Relaxed structures from a DFT study of gaseous TiO; name: titanium monoxide

They can include metastable forms and fragments. An ion may have rearranged or come apart. Learned potentials proposed many of the starting structures.

The neutral form of TiO (1 O and 1 Ti atoms, triplet), relaxed in ωB97X-D3(BJ):
2
pbc="F F F"
Ti 0.797 -0.027 0.059
O -0.797 0.027 -0.059

The cation of TiO (1 O and 1 Ti atoms, charge +1, doublet), relaxed in ωB97X-D3(BJ):
2
pbc="F F F"
Ti 0.774 -0.043 0.062
O -0.774 0.043 -0.062

The anion of TiO (1 O and 1 Ti atoms, charge -1, doublet), relaxed in ωB97X-D3(BJ):
2
pbc="F F F"
Ti 0.811 -0.05 0.075
O -0.811 0.05 -0.075
